Relaxed surfaces of CaNb2O4 (Pbcm)

Miller indices refer to the conventional cell with roughly a = 5.1 Å, b = 11.9 Å, c = 5.8 Å. A slab's termination, or an adsorbate's site, needn't be the most stable one. Unless it was free, the lattice is the bulk crystal's, which may come from another functional.

A (140) slab (16 Ca, 32 Nb and 64 O atoms), relaxed in r2SCAN+rVV10:
112
Lattice="5.8293 0 0 0 23.4086 0 0 0 28.6959" pbc="T T F"
Ca 1.457 21.554 7.753
O 1.457 0.295 8.181
O 4.372 0.376 8.262
Nb 1.457 2.335 8.539
Nb 4.372 2.341 8.655
O 0.014 3.715 9.277
O 2.901 3.715 9.277
O 0.01 21.474 9.371
O 2.905 21.474 9.371
Nb 2.917 0.154 9.758
Nb 5.827 0.154 9.758
Ca 4.372 5.265 10.123
Ca 1.457 17.083 10.142
O 1.457 1.519 10.425
O 4.372 1.511 10.508
O 1.457 19.203 10.577
O 4.372 19.242 10.642
O 1.457 7.503 10.81
O 4.372 7.572 10.818
Nb 1.457 21.296 10.919
Nb 4.372 21.29 10.923
Ca 1.457 3.662 11.22
Nb 0.09 8.804 11.62
Nb 2.825 8.804 11.62
O 0.02 10.707 11.638
O 2.895 10.707 11.638
O 0.011 22.68 11.714
O 2.903 22.68 11.714
O 0.01 16.983 11.765
O 2.905 16.983 11.765
O 2.963 5.211 12.082
O 5.781 5.211 12.082
Nb 2.925 19.098 12.131
Nb 5.819 19.098 12.131
Ca 1.457 12.329 12.434
Ca 4.372 0.852 12.695
Nb 1.457 6.542 12.782
Nb 4.372 6.635 12.836
O 1.457 20.459 12.845
O 4.372 20.456 12.865
O 1.457 14.671 13.035
O 1.457 8.628 13.122
O 4.372 8.735 13.061
O 4.372 14.741 13.094
Ca 4.372 10.964 13.325
Nb 1.457 16.817 13.303
Nb 4.372 16.819 13.316
O 1.457 3.041 13.418
O 4.372 3.038 13.453
Ca 1.457 22.638 13.663
Nb 0 4.404 14.125
Nb 2.915 4.404 14.125
O 0.007 18.211 14.094
O 2.907 18.211 14.094
O 2.917 12.519 14.311
O 5.827 12.519 14.311
O 0.003 6.538 14.385
O 2.912 6.538 14.385
O 2.922 0.846 14.602
O 5.822 0.846 14.602
Nb 0 14.653 14.571
Nb 2.915 14.653 14.571
Ca 4.372 19.827 15.033
O 1.457 16.019 15.243
O 4.372 16.016 15.278
Nb 1.457 2.238 15.38
Nb 4.372 2.24 15.393
Ca 1.457 8.093 15.371
O 1.457 4.316 15.602
O 1.457 10.322 15.635
O 4.372 10.429 15.574
O 4.372 4.386 15.661
O 1.457 22.009 15.831
Nb 1.457 12.422 15.86
Nb 4.372 12.515 15.914
O 4.372 22.007 15.85
Ca 1.457 18.204 16
Ca 4.372 6.728 16.262
O 0.048 13.846 16.614
O 2.867 13.846 16.614
Nb 0.01 23.368 16.565
Nb 2.905 23.368 16.565
O 2.924 2.074 16.931
O 5.82 2.074 16.931
O 2.926 19.786 16.982
O 5.818 19.786 16.982
O 2.934 8.35 17.057
O 5.81 8.35 17.057
Nb 3.005 10.252 17.076
Nb 5.739 10.252 17.076
Ca 4.372 15.395 17.476
Nb 1.457 21.176 17.773
Nb 4.372 21.17 17.776
O 1.457 11.485 17.878
O 4.372 11.554 17.886
O 1.457 23.224 18.054
O 4.372 23.263 18.119
O 1.457 17.546 18.188
O 4.372 17.538 18.271
Ca 4.372 1.974 18.554
Ca 1.457 13.792 18.573
Nb 0.002 18.903 18.938
Nb 2.912 18.903 18.938
O 2.924 20.991 19.325
O 5.82 20.991 19.325
O 2.929 15.342 19.419
O 5.815 15.342 19.419
Nb 1.457 16.716 20.041
Nb 4.372 16.722 20.157
O 1.457 18.681 20.434
O 4.372 18.762 20.515
Ca 4.372 20.912 20.943

A (210) slab (20 Ca, 40 Nb and 80 O atoms), relaxed in r2SCAN+rVV10:
140
Lattice="5.8293 0 0 0 24.2368 0 0 0 30.1324" pbc="T T F"
Nb 2.916 16.227 7.633
Nb 5.828 16.227 7.633
O 1.457 14.852 8.035
O 4.372 14.796 8.089
O 1.457 17.348 8.639
O 4.372 17.318 8.568
Ca 4.372 12.731 9.272
O 2.978 8.498 9.354
O 5.766 8.498 9.354
Ca 4.372 6.781 9.738
O 0.01 11.087 9.831
O 2.905 11.087 9.831
Nb 0.031 3.463 10.032
Nb 2.884 3.463 10.032
Nb 1.457 15.678 9.984
Nb 4.372 15.753 10
Nb 1.457 9.533 10.225
Nb 4.372 9.674 10.306
O 1.457 2.084 10.53
O 4.372 2.054 10.534
O 2.944 14.249 10.535
O 5.8 14.249 10.535
Ca 1.457 18.692 10.553
O 1.457 4.613 10.994
O 4.372 4.671 10.95
Ca 1.457 12.451 11.087
O 0.031 16.846 11.092
O 2.883 16.846 11.092
O 4.372 8.029 11.649
Ca 4.372 0.088 11.75
O 1.457 7.981 11.654
O 2.921 20.028 11.737
O 5.823 20.028 11.737
O 1.457 10.456 12.144
O 4.372 10.51 12.229
Ca 4.372 18.198 12.32
O 0.009 22.632 12.293
O 2.905 22.632 12.293
Nb 1.457 2.994 12.435
Nb 4.372 3.089 12.418
Nb 0.001 15.185 12.477
Nb 2.914 15.185 12.477
Nb 0.003 9.068 12.735
Nb 2.912 9.068 12.735
Nb 1.457 21.134 12.73
Nb 4.372 21.214 12.745
Ca 1.457 6.075 12.841
O 2.947 1.568 13.003
O 5.797 1.568 13.003
O 1.457 13.742 12.992
O 4.372 13.776 13.035
O 0.028 4.181 13.519
O 2.887 4.181 13.519
O 4.372 16.296 13.543
O 1.457 16.251 13.566
Ca 1.457 24.062 13.561
O 2.939 7.384 14.111
O 5.805 7.384 14.111
Ca 4.372 11.748 14.118
O 1.457 19.568 14.136
O 4.372 19.622 14.109
O 1.457 22.043 14.622
Ca 4.372 5.563 14.743
O 0.028 10.01 14.685
O 2.886 10.01 14.685
O 4.372 22.079 14.658
Nb 2.915 2.535 14.924
Nb 5.829 2.535 14.924
Nb 1.457 14.619 14.913
Nb 4.372 14.704 14.931
Nb 1.457 8.482 15.201
Nb 4.372 8.567 15.22
Nb 0.001 20.651 15.209
Nb 2.914 20.651 15.209
O 2.943 13.176 15.448
O 5.801 13.176 15.448
Ca 1.457 17.623 15.39
O 1.457 1.107 15.474
O 4.372 1.143 15.51
O 1.457 3.564 16.023
O 4.372 3.618 15.997
Ca 1.457 11.439 16.015
O 0.024 15.802 16.021
O 2.891 15.802 16.021
O 1.457 6.89 16.589
O 4.372 6.935 16.566
O 2.942 19.005 16.613
O 5.802 19.005 16.613
Ca 4.372 23.361 16.571
O 1.457 9.41 17.097
O 4.372 9.444 17.141
O 0.033 21.619 17.13
O 2.882 21.619 17.13
Ca 4.372 17.111 17.292
Nb 1.457 1.972 17.387
Nb 4.372 2.052 17.403
Nb 2.918 14.118 17.398
Nb 5.826 14.118 17.398
Nb 2.916 8.001 17.655
Nb 5.828 8.001 17.655
Nb 1.457 20.098 17.715
Nb 4.372 20.192 17.697
O 2.924 0.554 17.84
O 5.82 0.554 17.84
Ca 1.457 4.988 17.813
O 1.457 12.676 17.903
O 4.372 12.73 17.989
O 0.007 3.158 18.395
O 2.908 3.158 18.395
Ca 1.457 23.098 18.383
O 1.457 15.157 18.483
O 4.372 15.205 18.479
O 2.946 6.34 19.04
O 5.798 6.34 19.04
Ca 4.372 10.735 19.046
O 4.372 18.573 19.139
O 1.457 18.515 19.182
Ca 4.372 4.494 19.579
O 0.03 8.938 19.597
O 2.885 8.938 19.597
O 1.457 21.132 19.598
O 4.372 21.103 19.603
Nb 1.457 13.512 19.827
Nb 4.372 13.653 19.908
Nb 1.457 7.433 20.132
Nb 4.372 7.508 20.148
Nb 2.945 19.723 20.101
Nb 5.799 19.723 20.101
O 2.924 12.099 20.302
O 5.82 12.099 20.302
Ca 1.457 16.405 20.394
O 0.063 14.688 20.779
O 2.851 14.688 20.779
Ca 1.457 10.455 20.86
O 4.372 5.839 21.494
O 1.457 5.868 21.564
O 1.457 8.39 22.044
O 4.372 8.334 22.098
Nb 0.001 6.959 22.499
Nb 2.913 6.959 22.499

A (021) slab (12 Ca, 24 Nb and 48 O atoms), relaxed in r2SCAN+rVV10:
84
Lattice="5.0465 0 0 0 16.6257 0 0 0 27.4876" pbc="T T F"
Nb 3.425 0.018 7.592
O 2.506 1.791 7.598
O 2.617 10.06 7.88
Nb 0.826 0.999 8.526
O 4.835 15.577 8.478
O 5.015 2.976 8.602
Ca 4.204 5.183 8.59
O 4.752 7.419 8.559
Ca 0.789 13.471 8.589
O 0.067 11.187 8.714
Nb 4.08 9.254 8.759
O 2.491 0.116 9.447
Nb 3.334 2.07 9.538
O 2.53 4.057 9.631
Nb 1.766 10.433 9.714
O 2.524 12.414 9.723
O 2.645 8.581 9.914
O 0.001 1.146 10.497
Nb 0.833 3.12 10.536
Ca 0.949 7.313 10.56
O 0.071 9.505 10.61
Nb 4.242 11.505 10.646
O 5.033 5.081 10.693
Ca 4.081 15.666 10.66
O 0.026 13.478 10.763
O 2.483 2.196 11.462
Nb 3.327 4.119 11.614
O 2.583 10.655 11.618
Nb 1.722 12.543 11.706
O 2.46 6.029 11.774
O 2.583 14.456 11.867
O 5.021 3.149 12.535
O 0.03 11.553 12.623
Ca 0.981 1.014 12.749
Nb 0.816 5.103 12.686
Ca 4.057 9.273 12.716
O 5.013 7.087 12.753
Nb 4.237 13.51 12.776
O 0.034 15.494 12.839
O 2.496 4.194 13.569
Nb 3.317 6.149 13.694
O 2.551 12.623 13.657
O 2.496 8.091 13.83
Nb 1.73 14.565 13.793
O 2.551 16.52 13.919
O 5.013 5.22 14.648
Ca 4.066 3.074 14.739
Nb 0.81 7.203 14.711
O 0.034 13.626 14.734
Ca 0.99 11.441 14.771
Nb 4.231 15.611 14.801
O 5.017 9.161 14.865
O 0.025 0.939 14.952
O 2.464 6.257 15.621
O 2.586 14.685 15.714
Nb 3.325 8.171 15.782
O 2.464 10.058 15.869
Nb 1.719 16.595 15.874
O 2.564 1.892 16.025
O 5.021 7.236 16.725
Ca 0.965 5.047 16.828
Nb 0.804 9.209 16.842
O 0.013 15.633 16.795
O 4.975 11.208 16.877
Ca 4.098 13.401 16.928
Nb 4.214 0.967 16.952
O 5.046 2.942 16.991
O 2.402 12.132 17.574
O 2.522 8.299 17.765
Nb 3.281 10.28 17.774
O 2.516 0.031 17.857
Nb 1.712 2.018 17.949
O 2.555 3.972 18.041
Nb 0.966 11.46 18.729
O 4.98 9.527 18.773
O 0.031 1.112 18.885
Ca 4.257 7.242 18.899
O 0.294 13.295 18.928
Ca 0.843 15.531 18.897
Nb 4.221 3.089 18.961
O 0.211 5.137 19.009
O 2.43 10.654 19.607
O 2.541 2.297 19.89
Nb 1.621 4.07 19.895

A (111) slab (12 Ca, 24 Nb and 48 O atoms), relaxed in r2SCAN+rVV10:
84
Lattice="7.7103 0 0 3.303 12.4518 0 0 0 26.6684" pbc="T T F"
O 1.593 3.933 7.708
Nb 2.919 5.123 8.258
O 9.315 6.51 8.363
O 4.366 10.027 8.426
O 6.546 3.852 8.551
Nb 10.61 11.283 8.553
O 0.912 0.239 9.112
Nb 8.075 4.946 9.106
O 6.608 6.373 9.298
O 9.441 9.783 9.304
O 3.762 3.597 9.384
Ca 4.905 7.996 9.434
Nb 7.842 11.147 9.406
Ca 6.981 1.876 9.522
Ca 2.64 1.617 9.785
Ca 8.362 7.877 9.932
Nb 5.427 4.76 10.003
O 3.781 6.052 10.008
O 9.418 12.269 10.012
O 6.666 9.523 10.104
Nb 5.073 10.958 10.216
O 1.001 3.283 10.303
Nb 2.681 4.486 10.973
O 8.719 5.802 11.037
O 6.703 12.111 10.965
O 3.988 9.307 11.082
O 5.97 3.046 11.161
Nb 10.012 10.584 11.19
Nb 7.609 4.176 11.881
O 5.94 5.466 11.936
O 3.937 11.754 11.878
O 3.189 2.715 12.038
O 8.909 8.935 12.011
Nb 7.239 10.278 12.062
Nb 4.867 3.848 12.741
O 8.868 11.489 12.782
O 3.248 5.245 12.883
O 6.141 8.68 12.894
O 8.151 2.485 13.019
Nb 4.507 10.036 12.968
Ca 3.752 0.714 13.108
Ca 9.267 6.825 13.115
Ca 7.261 0.455 13.56
Ca 5.049 6.796 13.553
O 6.166 11.136 13.65
Nb 2.099 3.585 13.7
O 8.175 4.94 13.775
O 3.358 8.375 13.786
O 5.448 2.132 13.886
Nb 9.449 9.773 13.927
Nb 7.078 3.343 14.607
O 3.417 10.906 14.631
O 5.407 4.686 14.657
O 8.377 8.155 14.733
O 2.669 1.867 14.79
Nb 6.708 9.445 14.787
Nb 4.304 3.037 15.478
O 8.346 10.575 15.507
O 2.618 4.314 15.587
O 5.598 7.819 15.632
O 7.613 1.51 15.704
Nb 3.925 9.135 15.696
O 5.605 10.338 16.366
Nb 1.533 2.663 16.453
O 7.65 4.098 16.565
O 4.898 1.352 16.657
Ca 5.955 5.744 16.736
O 2.825 7.569 16.661
Nb 8.889 8.861 16.665
Ca 3.966 12.004 16.884
Ca 7.336 11.745 17.147
Ca 1.701 5.625 17.235
Nb 6.475 2.474 17.263
O 2.844 10.024 17.284
O 4.875 3.838 17.364
O 7.709 7.248 17.37
O 2.391 0.93 17.556
Nb 6.242 8.675 17.563
Nb 3.706 2.338 18.116
O 7.77 9.769 18.118
O 2.24 3.594 18.242
O 5.001 7.111 18.305
Nb 3.687 8.498 18.411
O 5.013 9.687 18.961
